Relaxed structures: amorphous SiO2/HfO2 with an oxide layer of 75% Ba and 25% Ac

Each slab has the added oxide between SiO2 below and HfO2 above. Learned potentials melted, quenched and relaxed it. DFT then relaxed only its middle, for up to 12 steps.

A slab (Ac2Ba6Hf24O105Si24), relaxed in r2SCAN:
161
Lattice="10.5 0 0 0 10.5 0 0 0 30" pbc="T T F"
O 0.125 0.099 5.339
O 0.422 7.996 5.397
O 2.744 9.601 5.546
O 8.546 9.056 5.643
O 8.246 1.367 5.764
Si 1.164 9.407 5.805
O 7.656 3.997 5.948
O 8.871 6.288 5.906
Si 9.131 0.048 6.046
Si 9.46 7.758 6.127
O 4.395 0.877 6.496
O 6.388 6.367 6.483
O 4.925 8.612 6.561
Si 7.702 5.45 6.682
Si 3.871 9.848 6.731
Si 7.792 2.586 6.753
O 3.899 6.18 7.203
Si 5.206 7.167 7.244
O 3.931 3.467 7.307
O 6.352 2.299 7.407
O 1.158 9.436 7.416
Si 4.771 2.083 7.539
O 9.299 10.493 7.675
O 9.624 7.905 7.762
O 8.867 2.793 7.964
Si 3.706 4.853 8.139
Si 10.282 9.322 8.223
O 7.91 5.144 8.288
O 3.472 9.816 8.319
O 2.251 5.004 8.838
O 5.641 7.363 8.809
O 4.45 1.598 9.052
Si 8.786 3.986 9.075
O 4.723 4.816 9.379
Si 4.105 0.107 9.53
O 10.274 4.478 9.46
O 10.478 9.48 9.786
O 1.666 2.623 9.859
Si 1.312 4.269 9.941
O 5.306 9.699 10.148
Si 5.23 8.053 10.228
O 2.817 0.235 10.479
O 8.113 3.482 10.453
Si 1.986 1.526 10.958
O 3.757 7.851 11.03
O 6.269 7.412 11.273
Si 0.213 9.805 11.321
O 1.646 4.646 11.457
O 0.642 0.861 11.594
Ba 4.231 4.748 11.71
O 1.336 8.79 11.861
Si 7.951 3.721 12.041
O 9.333 9.59 12.085
O 2.944 2.024 12.216
O 7.51 5.302 12.217
Si 2.872 8.531 12.243
O 6.661 2.715 12.428
Si 6.8 6.702 12.627
O 3.562 9.881 12.863
O 9.077 3.445 13.116
O 7.148 0.032 13.181
O 7.774 7.862 13.284
Si 8.358 9.406 13.324
Si 3.427 0.925 13.38
O 2.81 7.527 13.511
Si 6.58 1.539 13.569
O 5.708 6.33 13.728
O 4.966 1.299 13.805
Ba 0.972 3.502 13.918
O 0.444 6.37 14.518
O 2.544 1.222 14.649
Si 2.011 6.588 14.575
O 2.875 5.233 14.654
O 8.973 9.513 14.786
O 7.122 2.059 14.969
Ba 5.83 8.604 15.197
Ba 7.807 4.476 15.437
O 2.266 7.316 16.135
Ba 9.734 7.677 16.337
Ba 8.954 0.974 16.398
O 3.812 9.484 16.356
O 10.083 3.453 16.465
Ac 4.249 1.441 16.55
Ac 4.05 5.239 16.786
O 6.505 6.616 16.784
O 2.505 3.286 16.941
Si 2.517 8.773 16.883
O 1.186 9.692 16.907
O 6.528 10.298 17.044
O 5.75 3.55 17.169
Hf 0.793 3.529 17.967
O 10.371 5.514 18.415
O 0.173 1.519 18.487
O 2.679 8.331 18.516
O 2.855 0.968 18.621
O 8 8.481 18.641
O 7.732 4.913 18.727
Hf 6.709 6.779 18.727
O 5.387 1.431 18.823
O 7.911 1.589 18.792
O 2.378 5.115 18.764
O 0.144 8.434 18.873
Hf 1.192 10.348 18.942
Hf 6.539 3.174 18.992
Hf 6.519 10.171 18.998
O 5.425 8.351 19.103
O 5.053 5.683 19.183
Hf 1.185 6.752 19.299
O 10.311 3.433 20.018
Hf 9.289 1.673 20.241
Hf 9.112 5.041 20.238
Hf 3.898 1.5 20.258
O 5.033 3.305 20.34
Hf 3.651 4.813 20.335
Hf 9.148 8.555 20.318
Hf 3.853 8.656 20.31
O 10.263 10.37 20.422
O 4.987 10.276 20.59
O 2.558 3.128 20.749
O 10.358 6.69 20.749
O 2.743 6.789 20.747
O 7.764 6.774 20.677
O 2.424 10.101 20.697
O 7.775 10.155 20.722
O 7.844 3.276 20.772
O 3.7 1.477 22.398
O 8.953 1.478 22.409
O 3.701 4.984 22.402
O 8.952 4.981 22.41
O 3.7 8.476 22.399
O 8.953 8.475 22.409
O 1.174 1.477 22.595
O 6.425 1.478 22.599
O 1.171 4.981 22.59
O 6.426 4.979 22.6
O 1.17 8.474 22.596
O 6.425 8.478 22.602
Hf 2.29 3.229 22.877
Hf 7.543 3.228 22.89
Hf 2.291 6.728 22.882
Hf 7.543 6.73 22.893
Hf 2.288 10.226 22.879
Hf 7.541 10.228 22.892
Hf 4.951 1.477 23.984
Hf 10.208 1.476 23.99
Hf 4.955 4.978 23.987
Hf 10.209 4.977 23.991
Hf 4.95 8.477 23.988
Hf 10.206 8.475 23.994
O 0.855 3.23 24.407
O 3.658 3.229 24.352
O 6.099 3.228 24.411
O 8.912 3.228 24.364
O 0.855 6.723 24.414
O 3.656 6.737 24.361
O 6.098 6.726 24.415
O 8.91 6.734 24.37
O 0.856 10.225 24.413
O 3.657 10.229 24.352
O 6.099 10.228 24.415
O 8.914 10.229 24.363

A slab (Ac2Ba6Hf24O105Si24), relaxed in r2SCAN:
161
Lattice="10.5 0 0 0 10.5 0 0 0 30" pbc="T T F"
O 7.008 1.477 5.421
O 7.602 4.289 5.455
O 7.91 9.407 5.507
O 3.692 1.853 5.622
O 3.615 4.779 5.722
O 8.846 6.849 5.68
O 2.352 7.379 5.797
O 5.194 10.15 5.826
O 0.074 8.82 6.03
O 2.514 9.981 6.124
Si 6.789 10.482 6.066
Si 7.038 2.917 6.191
Si 9.007 8.393 6.233
Si 7.943 5.652 6.327
Si 3.836 0.393 6.376
Si 3.943 3.288 6.376
Si 2.973 6.073 6.545
Si 1.629 8.667 6.518
O 6.534 6.389 6.639
O 5.534 3.272 6.732
O 1.665 5.462 7.296
O 8.116 2.613 7.357
O 2.869 3.189 7.606
O 4.109 6.675 7.551
O 8.678 5.124 7.691
O 6.96 10.434 7.687
O 8.649 8.45 7.831
O 0.127 3.354 7.91
O 3.984 0.674 7.981
Si 5.672 6.67 7.97
Si 1.584 4.051 8.074
O 1.655 8.47 8.144
Si 9.042 3.619 8.205
Si 7.398 9.168 8.607
O 6.181 8.06 8.666
O 5.913 5.393 8.938
Si 4.021 0.322 9.577
Si 2.284 8.455 9.605
O 1.637 4.381 9.7
O 3.693 9.216 9.687
O 8.83 3.355 9.821
O 2.482 6.914 9.998
O 5.564 0.461 10.066
O 7.824 9.563 10.083
O 4.007 4.767 10.537
Si 5.598 5.081 10.522
O 1.213 9.307 10.494
O 3.099 1.161 10.558
Si 2.559 5.423 10.598
O 6.343 3.638 10.752
Si 6.822 0.007 10.948
Ba 0.73 1.798 10.963
Si 7.756 2.976 11.037
O 7.738 1.354 11.12
O 5.998 6.21 11.559
O 10.122 7.871 11.909
Si 0.767 9.02 12.034
O 2.076 5.606 12.127
O 9.493 5.379 12.389
O 6.452 9.878 12.352
O 8.252 3.232 12.56
O 2.114 8.297 12.706
O 0.262 10.342 12.75
O 0.291 3.046 13.12
Si 9.724 6.813 13.059
Ba 4.234 0.91 13.254
Si 9.522 4.007 13.302
Si 2.132 6.752 13.286
O 4.375 3.329 13.546
Ac 6.061 7.345 13.635
Ba 8.318 0.559 13.976
O 0.632 6.644 13.98
O 8.576 7.404 14.011
O 3.366 6.552 14.279
Si 5.041 3.955 14.836
O 6.041 5.209 14.796
O 9.303 4.334 14.853
O 5.967 9.97 14.985
O 3.088 1.104 15.707
O 5.805 2.689 15.676
Ba 1.072 3.193 15.771
O 3.899 4.274 16.069
Ba 10.185 7.648 16.154
O 5.373 7.585 16.306
O 2.598 8.305 16.294
O 9.191 1.548 16.354
Hf 3.544 6.466 16.451
O 8.303 9.552 16.474
Hf 6.185 9.313 16.752
Ba 7.814 4.018 16.866
O 1.503 5.789 16.904
O 0.463 10.136 16.925
Hf 2.505 10.115 16.91
Hf 4.326 2.235 17.02
Si 9.377 0.159 17.105
O 4.79 0.166 17.588
O 2.592 2.481 17.979
O 10.253 3.739 18.217
O 3.897 6.343 18.377
O 9.14 6.385 18.395
Hf 0.556 5.591 18.614
O 9.176 10.476 18.698
O 5.026 2.873 18.806
O 2.777 9.931 18.86
O 6.425 9.176 19.037
O 7.881 2.791 19.307
O 1.359 7.26 19.576
Hf 4.639 10.086 19.759
Hf 2.814 2.903 19.932
O 1.774 4.692 19.895
Hf 9.791 2.901 19.956
O 6.711 5.118 20
O 1.052 1.888 20.089
Hf 3.145 6.411 20.147
Hf 8.194 6.326 20.168
Ac 0.84 9.845 20.191
Hf 7.819 10.148 20.207
Hf 6.245 3.128 20.322
O 6.26 0.89 20.431
O 3.769 1.218 20.711
O 9.432 4.824 20.7
O 4.018 8.287 20.682
O 8.857 8.317 20.692
O 9.196 1.072 20.846
O 4.081 4.546 20.765
O 2.549 2.963 22.361
O 7.798 2.953 22.362
O 2.548 6.471 22.365
O 7.798 6.456 22.366
O 2.549 9.969 22.368
O 7.798 9.952 22.367
O 5.077 2.96 22.557
O 10.328 2.96 22.563
O 5.077 6.463 22.559
O 10.326 6.465 22.565
O 5.078 9.96 22.561
O 10.328 9.963 22.563
Hf 3.962 1.211 22.846
Hf 9.213 1.21 22.849
Hf 3.966 4.712 22.843
Hf 9.216 4.709 22.848
Hf 3.961 8.213 22.85
Hf 9.211 8.212 22.852
Hf 1.303 2.963 23.95
Hf 6.55 2.955 23.947
Hf 1.3 6.466 23.952
Hf 6.549 6.456 23.95
Hf 1.298 9.965 23.955
Hf 6.547 9.955 23.952
O 2.596 1.218 24.323
O 7.843 1.204 24.32
O 2.599 4.715 24.316
O 7.847 4.7 24.32
O 2.594 8.217 24.325
O 7.842 8.201 24.326
O 0.153 1.215 24.379
O 5.401 1.208 24.374
O 0.158 4.715 24.374
O 5.405 4.709 24.371
O 0.151 8.217 24.381
O 5.4 8.208 24.378

A slab (Ac2Ba6Hf24O105Si24), relaxed in r2SCAN:
161
Lattice="10.5 0 0 0 10.5 0 0 0 30" pbc="T T F"
O 0.666 5.363 5.297
O 9.705 2.914 5.379
O 4.953 0.424 5.737
O 2.442 7.147 5.666
O 10.183 0.298 5.806
O 7.594 1.298 5.817
O 0.193 8.203 5.903
O 2.316 9.972 5.903
Si 10.303 4.247 6.112
O 4.221 5.457 6.145
Si 0.956 6.766 6.12
Si 9.18 1.547 6.155
O 5.508 2.968 6.272
Si 6.073 1.426 6.419
O 6.653 5.391 6.41
O 4.506 8.368 6.365
Si 0.749 9.684 6.369
Si 3.874 9.891 6.44
O 9.153 5.271 6.571
Si 3.725 6.947 6.602
Si 5.353 4.503 6.79
O 0.578 3.699 7.434
Si 7.882 5.614 7.416
O 0.909 6.389 7.719
O 9.308 1.839 7.754
O 6.154 0.969 7.985
O 0.769 9.697 8.002
O 3.804 10.355 8.004
O 7.91 7.113 8.066
O 3.369 6.848 8.199
O 5.13 4.514 8.411
Si 10.492 2.656 8.529
O 7.689 4.542 8.637
O 1.204 1.643 8.907
Si 2.011 6.292 8.905
Si 4.909 0.551 8.954
Si 1.51 0.103 9.081
O 4.093 1.821 9.54
O 1.945 4.93 9.733
Si 7.919 7.005 9.716
O 9.922 3.425 9.777
Si 5.382 5.034 9.958
O 1.672 7.47 9.967
O 5.396 9.988 9.989
Si 8.603 4.351 10.058
O 6.456 6.309 10.142
O 9.089 5.945 10.164
O 8.205 8.393 10.453
O 1.726 10.001 10.492
O 4.121 5.733 10.741
O 5.539 3.618 10.764
Si 4.316 2.542 10.99
Si 2.725 4.955 11.214
Si 1.621 8.459 11.245
O 3.013 3.379 11.424
O 8.121 3.894 11.472
O 0.098 8.306 11.826
Ac 5.293 8.636 11.892
Si 9.029 8.864 11.867
O 4.459 1.373 12.05
O 8.934 10.398 12.088
O 2.857 8.396 12.222
O 2.022 5.594 12.462
Ba 9.966 5.409 12.82
O 8.273 7.847 12.917
Ba 8.085 1.896 13.377
O 5.933 10.338 13.413
Si 4.931 1.075 13.608
O 5.831 7.278 13.864
O 5.646 2.401 14.148
Si 7.391 7.305 14.249
O 7.954 5.785 14.4
O 3.595 0.729 14.503
O 9.786 3.835 14.799
Ba 3.307 6.895 14.818
O 1.818 9.27 15.341
O 7.84 8.145 15.534
Si 3.13 10.131 15.676
O 4.318 9.06 15.901
Hf 8.377 4.698 16.033
O 7.916 2.739 16.327
Ba 0.963 2.847 16.473
Ba 5.127 2.764 16.551
Ba 10.281 8.412 16.61
O 6.735 0.574 16.777
O 9.57 0.65 16.866
O 6.518 5.165 16.9
O 2.844 5.344 16.909
O 2.925 0.681 16.964
Si 8.105 1.334 17.105
O 9.632 5.685 17.123
Ac 6.252 8.809 17.277
O 8.239 1.576 18.726
O 8.547 9.29 18.67
O 0.984 1.558 18.821
O 1.013 4.202 18.819
O 4.55 4.23 18.832
Hf 2.646 5.478 18.841
O 0.968 6.772 18.755
O 1.032 9.485 18.814
O 4.375 9.666 18.828
O 8.147 4.189 18.897
Hf 6.358 5.372 18.871
Hf 2.674 0.222 18.97
O 5.23 7.036 19.027
Hf 9.855 0.359 19.186
Hf 9.756 5.593 19.206
O 7.882 6.719 19.21
O 3.074 1.806 20.145
O 6.202 1.925 20.324
O 2.91 7.048 20.279
Hf 7.997 2.846 20.388
Hf 1.063 2.936 20.405
Hf 1.136 8.097 20.36
Hf 8.246 8.309 20.394
Hf 4.501 8.387 20.352
Hf 4.624 3.06 20.486
O 9.783 1.775 20.684
O 9.897 7.047 20.677
O 2.744 4.285 20.837
O 6.337 4.456 20.845
O 6.387 9.09 20.809
O 2.744 9.577 20.84
O 9.906 4.303 20.855
O 9.873 9.6 20.868
O 1.083 3.144 22.531
O 4.586 3.142 22.526
O 8.085 3.146 22.525
O 1.092 8.395 22.513
O 4.586 8.393 22.523
O 8.085 8.395 22.516
O 1.09 0.424 22.709
O 4.591 0.42 22.722
O 8.088 0.423 22.717
O 1.092 5.669 22.715
O 4.589 5.669 22.716
O 8.089 5.673 22.714
Hf 2.84 4.554 23.009
Hf 6.339 4.556 23.005
Hf 9.838 4.557 23.01
Hf 2.838 9.806 23.001
Hf 6.339 9.807 23.007
Hf 9.839 9.81 22.995
Hf 1.088 1.889 24.111
Hf 4.59 1.892 24.111
Hf 8.089 1.894 24.109
Hf 1.092 7.146 24.099
Hf 4.59 7.14 24.106
Hf 8.09 7.145 24.102
O 2.835 0.744 24.53
O 6.342 0.744 24.538
O 9.841 0.746 24.527
O 2.838 3.186 24.485
O 6.337 3.186 24.48
O 9.832 3.19 24.487
O 2.841 5.996 24.531
O 6.34 5.994 24.53
O 9.841 6 24.529
O 2.833 8.438 24.476
O 6.342 8.435 24.479
O 9.84 8.441 24.466

A slab (Ac2Ba6Hf24O105Si24), relaxed in r2SCAN:
161
Lattice="10.5 0 0 0 10.5 0 0 0 30" pbc="T T F"
O 6.724 8.22 5.238
O 9.567 7.525 5.259
O 1.742 6.793 5.715
O 4.538 7.1 5.759
Si 8.147 7.855 6.027
Si 0.199 6.823 6.237
Si 5.357 8.448 6.176
O 7.968 3.675 6.408
O 10.166 5.298 6.487
Si 3.17 6.574 6.487
O 4.016 9.436 6.518
O 6.979 1.038 6.7
O 5.403 3.307 6.688
O 3.407 5.007 6.739
O 8.493 9.266 6.809
O 7.877 6.436 6.872
Si 6.842 2.643 7.036
Si 8.683 5.002 7.093
O 6.141 8.973 7.533
Si 7.304 10.127 7.521
O 0.11 7.643 7.639
Si 4.506 4.257 7.654
O 1.637 1.704 7.913
O 3.148 7.397 7.892
Si 3.329 9.028 7.967
O 1.824 9.548 8.216
O 1.375 4.591 8.49
O 6.963 2.756 8.646
Si 1.981 3.022 8.586
O 5.345 5.358 8.568
O 3.683 3.305 8.666
O 8.854 4.557 8.666
Si 0.592 8.653 8.803
O 7.638 0.006 9.047
O 9.391 1.949 9.293
O 4.172 9.455 9.282
O 10.077 9.801 9.286
Si 8.33 3.225 9.398
Si 9.038 0.393 9.761
Si 1.602 4.78 10.095
Si 4.632 5.594 10.066
O 1.079 7.809 10.098
O 1.688 3.134 10.316
O 3.074 5.331 10.391
O 4.677 7.109 10.523
O 6.665 8.534 10.505
Si 5.001 8.682 10.573
Ba 3.915 1.339 10.685
O 9.129 7.423 10.677
O 8.006 3.702 10.933
O 5.47 4.571 11.03
O 0.449 5.455 10.993
Si 0.143 7.093 11.242
O 8.905 0.38 11.374
Si 7.732 7.726 11.426
Si 6.92 4.651 11.752
O 4.469 9.516 11.817
O 7.272 6.227 11.915
O 2.142 0.968 12.433
Ba 0.052 2.687 12.448
O 0.444 7.523 12.71
O 8.003 8.678 12.725
Si 8.35 10.298 12.838
O 6.909 0.592 12.979
O 6.781 4.01 13.203
O 4.481 1.672 13.45
O 2.383 3.335 13.61
Ba 2.411 8.929 13.625
Si 2.78 1.798 13.681
O 9.402 0.058 13.974
Si 5.845 1.049 14.099
O 8.97 3.024 14.44
Si 7.478 3.521 14.636
Ba 4.274 5.262 14.842
O 2.346 1.006 15.038
O 6.484 2.225 15.054
O 5.769 7.662 15.094
O 5.362 10.371 15.088
Ba 8.465 7.344 15.332
O 2.463 6.974 15.376
O 7.249 4.716 15.674
Si 5.622 8.957 15.998
Ba 10.172 1.339 16.106
O 7.082 9.225 16.732
O 3.867 3.815 16.761
O 0.528 4.964 16.778
Ac 3.886 1.423 16.89
Hf 1.452 6.705 16.954
O 0.068 8.206 17.017
O 4.343 9.082 16.99
O 9.453 2.759 18.246
Ac 7.349 4.161 18.159
O 9.243 0.134 18.45
O 5.413 2.749 18.509
O 2.091 2.781 18.466
O 5.306 5.521 18.548
O 2.241 0.092 18.572
O 5.528 0.227 18.646
O 2.2 5.484 18.605
O 9.329 5.49 18.622
O 2.179 8.033 18.565
Hf 0.423 4.117 18.692
Hf 3.824 4.079 18.78
Hf 7.361 9.575 18.752
Hf 0.303 9.176 18.893
Hf 3.939 9.232 19.044
O 5.944 8.234 19.246
O 8.775 8.221 19.204
Hf 9.209 1.526 20.063
Hf 2.095 1.472 20.157
Hf 5.642 1.559 20.189
O 7.459 2.568 20.157
Hf 5.491 6.561 20.216
Hf 9.243 6.574 20.232
Hf 2.152 6.695 20.244
O 0.38 2.624 20.36
O 3.812 2.598 20.363
O 0.437 7.825 20.371
O 3.822 7.822 20.485
O 0.372 0.048 20.555
O 3.872 0.052 20.648
O 7.401 0.052 20.576
O 0.447 5.29 20.603
O 7.356 5.697 20.561
O 3.824 5.288 20.66
O 2.121 1.226 22.311
O 5.633 1.227 22.308
O 9.126 1.233 22.308
O 2.13 6.475 22.303
O 5.625 6.478 22.305
O 9.125 6.481 22.302
O 2.127 3.946 22.499
O 5.626 3.948 22.495
O 9.126 3.953 22.503
O 2.124 9.198 22.5
O 5.626 9.2 22.505
O 9.125 9.203 22.499
Hf 0.377 5.065 22.786
Hf 3.876 5.064 22.786
Hf 7.375 5.067 22.785
Hf 0.375 10.318 22.792
Hf 3.875 10.312 22.791
Hf 7.376 10.318 22.793
Hf 2.125 2.479 23.894
Hf 5.627 2.481 23.89
Hf 9.126 2.48 23.894
Hf 2.124 7.726 23.889
Hf 5.625 7.727 23.892
Hf 9.124 7.731 23.887
O 0.373 1.185 24.269
O 3.878 1.184 24.26
O 7.38 1.186 24.268
O 0.377 3.628 24.317
O 3.877 3.626 24.316
O 7.373 3.629 24.315
O 0.378 6.434 24.257
O 3.876 6.431 24.261
O 7.375 6.435 24.26
O 0.374 8.875 24.316
O 3.872 8.874 24.319
O 7.376 8.876 24.318

A slab (Ac2Ba6Hf24O105Si24), relaxed in r2SCAN:
161
Lattice="10.5 0 0 0 10.5 0 0 0 30" pbc="T T F"
O 8.241 4.316 5.265
O 5.349 4.508 5.397
O 0.232 5.026 5.384
O 10.277 2.437 5.786
O 2.716 5.594 5.798
O 0.695 7.567 5.855
Si 9.689 3.949 5.97
O 0.072 10.287 6.033
Si 6.854 4.629 6.079
O 8.18 1.117 6.227
Si 1.188 6.043 6.202
O 2.595 9.152 6.213
Si 3.985 4.705 6.323
O 5.634 1.477 6.446
Si 0.996 9.025 6.521
Si 9.772 1.103 6.585
O 3.477 3.138 6.562
O 6.851 6.189 6.589
O 5.046 8.304 7.026
Si 7.044 1.832 7.141
O 6.988 3.467 7.231
Si 4.295 1.884 7.259
Si 3.743 9.258 7.363
Si 5.669 6.847 7.529
O 3.729 0.395 7.576
O 9.613 4.097 7.598
O 4.532 5.652 7.573
O 0.929 5.877 7.813
O 0.747 9.041 8.132
O 9.845 1.242 8.236
O 7.288 1.22 8.637
O 4.702 2.615 8.643
Si 10.188 5.199 8.636
O 3.22 8.6 8.756
O 8.946 6.193 8.92
O 6.398 7.083 8.954
Si 8.729 1.487 9.402
Si 1.709 8.706 9.411
O 7.875 8.915 9.492
Si 7.896 7.269 9.592
O 0.342 4.549 9.941
Si 4.736 1.698 10.101
O 8.923 2.918 10.087
O 3.222 1.178 10.199
O 1.475 7.347 10.231
O 5.722 0.35 10.271
O 1.347 9.956 10.364
Si 7.167 10.039 10.51
O 8.46 0.524 10.689
O 0.798 2.049 10.832
Si 10.296 3.359 10.904
Si 1.858 0.839 10.98
O 7.831 6.896 11.166
O 4.959 2.726 11.341
Ba 5 5.619 11.372
Si 2.135 7.004 11.734
O 3.529 7.804 11.877
O 6.912 9.257 11.902
O 2.445 5.446 12.007
O 9.969 3.799 12.372
O 2.201 0.513 12.528
Si 7.574 7.853 12.505
O 0.965 7.483 12.749
Si 4.954 2.607 13.064
O 8.973 8.294 13.165
O 6.371 7.196 13.302
O 5.756 1.306 13.474
O 5.525 4.044 13.478
Ba 4.601 9.415 13.527
O 3.38 2.502 13.651
Si 2.191 1.38 13.919
Si 10.386 7.86 13.891
Ba 8.493 2.16 13.996
Ac 1.069 4.59 14.136
O 0.843 2.08 14.304
O 10.168 6.533 14.742
O 0.524 9.139 14.681
O 2.611 0.28 15.055
Ba 5.358 5.871 15.262
O 9.719 3.882 15.681
O 2.777 5.473 15.849
Si 1.717 9.525 15.752
O 2.913 8.42 15.872
O 8.101 0.675 15.987
O 7.774 7.797 16.01
Ac 8.907 5.81 16.794
Hf 7.729 9.515 16.869
Hf 2.49 6.84 17.15
O 1.028 10.017 17.117
O 0.649 7.512 17.227
O 6.416 5.039 17.354
Ba 10.333 1.868 17.481
O 5.883 9.576 17.458
Ba 5.275 1.628 17.923
O 8.866 9.77 18.539
O 4.127 7.013 18.59
O 9.284 3.852 18.827
O 1.923 5.86 18.835
Hf 0.214 8.847 18.759
O 3.717 10.187 18.909
O 4.34 3.723 18.954
Hf 5.517 5.38 19.058
O 9.648 6.747 19.128
Hf 5.205 8.822 19.229
O 1.413 3.202 19.364
O 6.63 7.259 19.407
O 7.32 1.766 19.487
O 0.826 0.124 19.654
Hf 0.363 4.912 19.665
O 1.585 8.302 20.126
O 6.967 4.913 20.339
O 6.413 9.877 20.326
Hf 8.186 3.28 20.411
Hf 8.222 0.017 20.459
Hf 3.007 3.503 20.476
Hf 8.216 6.798 20.539
Hf 2.571 10.291 20.49
Hf 2.798 6.757 20.561
O 3.578 1.619 20.921
O 9.129 8.65 20.95
O 4.224 5.285 20.95
O 4 8.537 20.983
O 9.3 1.669 21.078
O 9.375 5.102 21.096
O 1.629 5.151 21.18
O 2.859 3.393 22.664
O 8.109 3.386 22.664
O 2.858 6.888 22.664
O 8.108 6.89 22.664
O 2.857 10.386 22.663
O 8.107 10.389 22.665
O 0.139 3.388 22.86
O 5.387 3.388 22.862
O 0.136 6.884 22.861
O 5.387 6.889 22.859
O 0.134 10.386 22.86
O 5.388 10.389 22.861
Hf 4.275 1.637 23.145
Hf 9.524 1.638 23.146
Hf 4.273 5.139 23.147
Hf 9.523 5.135 23.147
Hf 4.273 8.639 23.146
Hf 9.522 8.635 23.146
Hf 6.859 6.888 24.249
Hf 1.609 10.386 24.247
Hf 1.611 3.387 24.25
Hf 6.861 3.387 24.251
Hf 1.61 6.885 24.25
Hf 6.861 10.388 24.251
O 2.907 1.639 24.615
O 8.158 1.641 24.622
O 2.907 5.141 24.622
O 8.155 5.138 24.619
O 2.908 8.637 24.621
O 8.158 8.638 24.622
O 0.466 1.637 24.673
O 5.715 1.637 24.676
O 0.464 5.136 24.677
O 5.714 5.139 24.674
O 0.466 8.636 24.671
O 5.716 8.64 24.673

A slab (Ac2Ba6Hf24O105Si24), relaxed in r2SCAN:
161
Lattice="10.5 0 0 0 10.5 0 0 0 30" pbc="T T F"
O 6.974 1.133 5.27
O 1.548 0.157 5.494
O 4.211 0.313 5.45
O 9.504 0.503 5.46
O 8.792 3.213 5.459
Si 8.408 1.641 5.858
O 10.424 8.464 5.987
Si 5.689 0.572 6.12
O 9.564 5.928 6.108
Si 2.854 0.858 6.166
O 3.076 2.492 6.241
Si 0.152 10.073 6.153
Si 8.686 4.574 6.405
O 7.142 5.053 6.386
O 6.045 9.573 6.615
Si 9.586 7.378 6.885
O 4.683 4.481 7.003
O 8.088 7.968 6.984
O 5.433 1.809 7.157
Si 4.251 2.934 7.303
Si 5.97 5.375 7.45
O 8.391 1.663 7.493
O 5.741 6.997 7.529
Si 6.633 8.383 7.527
O 2.651 0.529 7.776
O 0.504 2.255 7.831
O 0.215 10.229 7.789
O 9.149 4.119 7.899
Si 9.465 2.589 8.295
Si 1.196 0.878 8.41
O 10.138 7.206 8.418
O 3.826 2.789 8.842
O 6.43 4.784 8.886
O 6.766 9.087 8.969
O 2.33 7.119 9.47
Si 0.696 7 9.707
O 1.594 1.311 9.91
O 9.181 2.212 9.854
O 0.419 5.417 10.036
Si 2.871 2.397 10.125
O 4.506 8.529 10.052
O 4.512 5.766 10.242
Ba 9.023 9.724 10.278
Si 5.781 4.767 10.372
Si 5.877 9.333 10.365
O 5.802 0.487 10.476
Si 3.655 7.166 10.484
O 2.416 3.827 10.708
O 0.262 8.062 10.813
O 5.573 3.217 10.88
Si 1.054 4.531 11.213
O 3.644 1.593 11.281
Si 5.261 1.7 11.435
O 6.819 5.394 11.435
Si 9.353 2.376 11.517
O 6.858 8.84 11.505
O 0.159 3.293 11.681
O 3.339 7.29 12.02
O 9.508 0.937 12.168
O 8.137 3.215 12.215
O 1.264 5.501 12.501
O 9.104 5.684 12.5
Si 7.751 4.755 12.629
Ba 1.705 9.047 12.946
O 5.653 1.507 12.972
Si 10.431 5.771 13.455
Ba 7.325 7.833 13.748
O 7.038 5.064 14.012
Ba 3.813 5.523 14.083
O 10.437 7.218 14.143
O 4.272 10.072 14.151
O 10.446 4.508 14.434
Si 5.253 0.901 14.477
O 2.89 7.765 14.725
Ba 9.304 1.196 15.11
O 6.621 0.36 15.176
O 4.486 2.067 15.298
Si 3.962 8.824 15.255
O 5.376 8.021 15.445
O 0.789 9.445 15.647
O 1.896 3.819 16.048
Si 0.334 4.285 16.047
O 8.477 8.015 16.159
Hf 10.38 7.753 16.269
O 4.675 4.872 16.432
O 9.639 3.285 16.457
O 3.518 9.621 16.574
O 0.073 5.778 16.678
Ba 7.621 5.098 16.776
Hf 3.653 3.063 16.931
Ac 6.503 9.228 17.228
O 10.296 0.64 17.424
Hf 1.674 10.116 17.438
O 2.594 1.418 17.619
Hf 4.439 6.027 18.11
O 3.165 7.512 18.236
O 0.225 8.43 18.198
O 6.165 7.082 18.291
O 5.024 2.303 18.36
O 3.233 4.397 18.541
O 6.435 4.531 18.975
Hf 9.593 1.309 19.106
O 5.252 9.842 19.121
O 2.532 9.91 19.319
Hf 3.808 1.029 19.403
O 9.988 3.211 19.359
O 7.628 1.087 19.514
O 9.281 6.42 20.044
Hf 6.404 2.88 20.055
Hf 3.239 8.176 20.131
O 10.269 10.359 20.139
O 4.119 6.229 20.241
Hf 10.133 8.405 20.156
O 2.779 2.341 20.348
Hf 3.155 4.264 20.544
Hf 9.837 4.641 20.692
Ac 6.644 6.315 20.762
Hf 6.402 10.099 20.755
O 5.328 1.254 20.866
O 1.392 8.085 21.026
O 8.06 8.766 20.97
O 1.277 4.532 21.144
O 5.036 3.815 21.238
O 8.027 3.789 21.21
O 4.958 8.643 21.275
O 3.032 4.915 22.904
O 6.543 4.913 22.906
O 10.039 4.915 22.907
O 3.035 10.163 22.898
O 6.543 10.163 22.9
O 10.038 10.164 22.899
O 3.034 2.386 23.098
O 6.54 2.385 23.096
O 10.036 2.387 23.101
O 3.038 7.635 23.099
O 6.536 7.633 23.095
O 10.035 7.634 23.099
Hf 1.285 3.502 23.39
Hf 4.786 3.5 23.383
Hf 8.288 3.504 23.388
Hf 1.285 8.749 23.381
Hf 4.787 8.75 23.384
Hf 8.287 8.751 23.381
Hf 3.035 0.911 24.485
Hf 6.538 0.915 24.485
Hf 10.036 0.911 24.487
Hf 3.035 6.163 24.49
Hf 6.536 6.166 24.489
Hf 10.035 6.164 24.492
O 1.285 2.057 24.916
O 4.787 2.059 24.908
O 8.286 2.061 24.915
O 1.288 4.868 24.866
O 4.783 4.869 24.854
O 8.291 4.869 24.865
O 1.285 7.311 24.913
O 4.788 7.311 24.916
O 8.282 7.312 24.913
O 1.288 10.114 24.855
O 4.787 10.118 24.854
O 8.289 10.118 24.857
